Relaxed crystal structures

W3B2C2 (P63/mmc), relaxed in r2SCAN:
{"group": "P6_3/mmc", "cell": {"a": 2.917, "c": 19.06}, "sites": [["W", "2c", "1/3", "2/3", 0.25], ["W", "4f", "1/3", "2/3", 0.3989], ["B", "4f", "1/3", "2/3", 0.516], ["C", "4f", "1/3", "2/3", 0.6756]]}

W7CuC8 (Fm-3m), no spin, relaxed in r2SCAN:
{"group": "Fm-3m", "cell": {"a": 8.699}, "sites": [["Cu", "4a", 0, 0, 0], ["W", "4b", 0.5, 0.5, 0.5], ["W", "24d", 0, 0.25, 0.25], ["C", "24e", 0.2483, 0, 0], ["C", "8c", 0.25, 0.25, 0.25]]}

WC (Fm-3m), no spin, relaxed in r2SCAN:
{"group": "Fm-3m", "cell": {"a": 4.365}, "sites": [["W", "4a", 0, 0, 0], ["C", "4b", 0.5, 0.5, 0.5]]}

Ti3W4C7 (P3m1), relaxed in r2SCAN:
{"group": "P3m1", "cell": {"a": 2.972, "c": 18.824}, "sites": [["C", "1a", 0, 0, 0], ["W", "1b", "1/3", "2/3", 0.0709], ["C", "1a", 0, 0, 0.147], ["W", "1b", "1/3", "2/3", 0.2208], ["C", "1a", 0, 0, 0.2959], ["W", "1b", "1/3", "2/3", 0.3708], ["C", "1a", 0, 0, 0.4442], ["W", "1b", "1/3", "2/3", 0.5206], ["C", "1a", 0, 0, 0.5883], ["Ti", "1c", "2/3", "1/3", 0.6565], ["C", "1b", "1/3", "2/3", 0.7238], ["Ti", "1a", 0, 0, 0.7906], ["C", "1c", "2/3", "1/3", 0.8597], ["Ti", "1b", "1/3", "2/3", 0.924]]}

Ti3W4C7 (P63/mmc), relaxed in r2SCAN:
{"group": "P6_3/mmc", "cell": {"a": 2.996, "c": 36.532}, "sites": [["Ti", "2a", 0, 0, 0], ["Ti", "4e", 0, 0, 0.1413], ["W", "4f", "2/3", "1/3", 0.0706], ["W", "4f", "1/3", "2/3", 0.2116], ["C", "4f", "1/3", "2/3", 0.0348], ["C", "4f", "1/3", "2/3", 0.1064], ["C", "4f", "2/3", "1/3", 0.1761], ["C", "2d", "2/3", "1/3", 0.25]]}

Ti3W4C7 (P63/mmc), relaxed in r2SCAN:
{"group": "P6_3/mmc", "cell": {"a": 2.976, "c": 37.302}, "sites": [["Ti", "2a", 0, 0, 0], ["Ti", "4f", "2/3", "1/3", 0.0681], ["W", "4f", "1/3", "2/3", 0.1366], ["W", "4f", "1/3", "2/3", 0.2121], ["C", "4f", "1/3", "2/3", 0.0341], ["C", "4e", 0, 0, 0.1024], ["C", "4e", 0, 0, 0.1752], ["C", "2b", 0, 0, 0.25]]}

Hf3W4C7 (P63/mmc), relaxed in r2SCAN:
{"group": "P6_3/mmc", "cell": {"a": 3.088, "c": 37.532}, "sites": [["Hf", "2a", 0, 0, 0], ["Hf", "4e", 0, 0, 0.1421], ["W", "4f", "2/3", "1/3", 0.071], ["W", "4f", "1/3", "2/3", 0.2129], ["C", "4f", "1/3", "2/3", 0.0369], ["C", "4f", "1/3", "2/3", 0.1051], ["C", "4f", "2/3", "1/3", 0.1791], ["C", "2d", "2/3", "1/3", 0.25]]}

Ti3W4C7 (R3), relaxed in r2SCAN:
{"group": "R3", "cell": {"a": 8.115, "c": 7.519}, "sites": [["W", "3a", 0, 0, 0], ["Ti", "9b", 0.1443, 0.4289, -0.0162], ["W", "9b", 0.8617, 0.5733, -0.0215], ["C", "3a", 0, 0, 0.4822], ["C", "9b", 0.1432, 0.4327, 0.4839], ["C", "9b", 0.8559, 0.573, 0.4856]]}

Ti3W4C7 (R-3m), relaxed in r2SCAN:
{"group": "R-3m", "cell": {"a": 2.988, "c": 55.283}, "sites": [["Ti", "3a", 0, 0, 0], ["Ti", "6c", 0, 0, 0.1437], ["W", "6c", 0, 0, 0.3799], ["W", "6c", 0, 0, 0.4308], ["C", "6c", 0, 0, 0.6898], ["C", "6c", 0, 0, 0.7386], ["C", "6c", 0, 0, 0.7873], ["C", "3b", 0, 0, 0.5]]}

Ti3W4C7 (P63/mmc), relaxed in r2SCAN:
{"group": "P6_3/mmc", "cell": {"a": 2.983, "c": 74.126}, "sites": [["Ti", "4f", "1/3", "2/3", 0.0172], ["Ti", "4f", "1/3", "2/3", 0.1621], ["Ti", "4f", "2/3", "1/3", 0.1964], ["W", "4e", 0, 0, 0.0516], ["W", "4e", 0, 0, 0.0896], ["W", "4e", 0, 0, 0.1277], ["W", "4e", 0, 0, 0.231], ["C", "2a", 0, 0, 0], ["C", "4f", "2/3", "1/3", 0.0344], ["C", "4f", "2/3", "1/3", 0.071], ["C", "4f", "2/3", "1/3", 0.1084], ["C", "4f", "2/3", "1/3", 0.1449], ["C", "4e", 0, 0, 0.1793], ["C", "4f", "1/3", "2/3", 0.2137], ["C", "2c", "1/3", "2/3", 0.25]]}
